Relaxed structures: CdTe/Zn0.125Cd0.875Se0.375Te0.625 on CdTe(001)

Each layer is strained to the substrate's lattice, and an alloy is one quasirandom cell.

Bulk Zn0.125Cd0.875Se0.375Te0.625, strained in its (001) plane (14 Cd, 6 Se, 10 Te and 2 Zn atoms), relaxed in r2SCAN+rVV10:
32
Lattice="9.232 0 0 0 9.232 0 0 0 11.996" pbc="T T T"
Cd 9.23 4.731 0.602
Zn 4.592 4.757 0.629
Cd 0.11 9.12 0.705
Zn 4.52 9.116 0.704
Te 2.399 4.652 2.106
Te 6.814 4.655 2.086
Se 2.436 9.193 2.067
Te 6.824 9.191 2.075
Cd 2.351 2.193 3.566
Cd 2.349 7.037 3.634
Cd 6.896 2.299 3.67
Cd 6.898 6.93 3.749
Te 0.039 2.27 5.23
Te 4.585 2.271 5.297
Te 0.042 6.961 5.258
Te 4.582 6.957 5.325
Cd 0.111 4.616 6.832
Cd 4.506 4.613 6.858
Cd 0.005 9.229 6.946
Cd 4.612 9.23 6.965
Te 6.922 4.645 8.337
Se 2.313 9.198 8.344
Se 6.918 9.188 8.337
Se 2.31 4.651 8.36
Cd 2.366 2.302 9.663
Cd 6.858 2.201 9.767
Cd 2.357 6.935 9.803
Cd 6.864 7.016 9.904
Te 0.029 2.276 11.21
Se 0.027 6.961 11.154
Te 4.577 2.288 11.396
Se 4.576 6.959 11.357

A superlattice of the two layers (44 Cd, 7 Se, 41 Te and 4 Zn atoms), relaxed in r2SCAN:
96
Lattice="9.232 0 0 0 9.232 0 0 0 37.6097" pbc="T T T"
Cd 0.003 0.03 0.846
Cd 0.028 4.588 0.805
Cd 4.622 0.03 0.935
Cd 4.599 4.589 0.897
Te 2.288 0.015 2.511
Te 6.953 0.015 2.508
Te 2.287 4.603 2.504
Te 6.954 4.604 2.459
Cd 2.301 2.31 4.147
Cd 6.935 2.325 4.13
Cd 2.301 6.924 4.116
Cd 6.935 6.911 4.099
Te 4.622 6.923 5.729
Te 9.229 6.923 5.746
Te 4.622 2.313 5.753
Te 9.229 2.313 5.77
Cd 0.001 4.626 7.384
Cd 4.616 4.625 7.377
Cd -0.001 9.227 7.378
Cd 4.617 9.227 7.371
Te 2.307 4.621 9.006
Te 6.925 4.622 9.004
Te 2.307 9.229 9.005
Te 6.925 9.229 9.003
Cd 2.294 2.31 10.632
Cd 6.935 2.309 10.624
Cd 2.296 6.924 10.64
Cd 6.935 6.926 10.635
Te 4.618 2.315 12.233
Te 4.618 6.919 12.242
Te 9.227 2.312 12.277
Te 9.228 6.921 12.285
Cd 4.615 0.003 13.846
Cd 9.226 0.002 13.912
Cd 4.63 4.615 13.868
Cd 9.216 4.615 13.925
Te 2.333 0.004 15.497
Te 6.89 0.004 15.508
Te 2.333 4.613 15.5
Te 6.895 4.612 15.55
Cd 2.375 2.309 17.128
Cd 2.368 6.923 17.115
Cd 6.841 2.287 17.17
Cd 6.847 6.944 17.156
Te 0.008 2.29 18.654
Te 0.008 6.942 18.662
Te 4.588 2.293 18.878
Te 4.587 6.937 18.873
Zn 4.591 4.616 20.249
Cd 9.225 4.612 20.232
Cd 0.088 0.005 20.291
Zn 4.527 -0.001 20.305
Se 2.424 0.01 21.657
Te 6.822 0.008 21.695
Te 2.396 4.604 21.729
Te 6.812 4.604 21.716
Cd 2.347 2.184 23.229
Cd 2.345 7.044 23.185
Cd 6.894 2.295 23.349
Cd 6.899 6.931 23.309
Te 0.043 6.963 24.825
Te 0.041 2.268 24.881
Te 4.578 2.27 24.949
Te 4.579 6.96 24.887
Cd 0.11 4.64 26.433
Cd 4.508 4.642 26.459
Cd 0.005 9.205 26.549
Cd 4.612 9.202 26.57
Te 6.923 4.653 27.939
Se 2.313 9.189 27.944
Se 6.92 9.18 27.938
Se 2.31 4.66 27.957
Cd 2.367 2.302 29.25
Cd 6.862 2.199 29.358
Cd 2.354 6.934 29.402
Cd 6.874 7.017 29.507
Te 0.034 2.273 30.804
Se 0.033 6.966 30.758
Se 4.576 6.959 30.942
Te 4.576 2.28 30.983
Cd 0.002 4.73 32.187
Zn 4.594 4.756 32.198
Cd 0.128 9.123 32.304
Zn 4.518 9.105 32.288
Te 6.824 9.179 33.644
Te 2.411 4.661 33.678
Te 6.809 4.665 33.652
Se 2.449 9.18 33.68
Cd 2.37 2.211 35.135
Cd 6.884 2.297 35.204
Cd 2.37 7.015 35.249
Cd 6.888 6.931 35.328
Te 0.028 2.291 36.748
Te 0.032 6.943 36.84
Te 4.604 2.293 36.866
Te 4.604 6.941 36.956
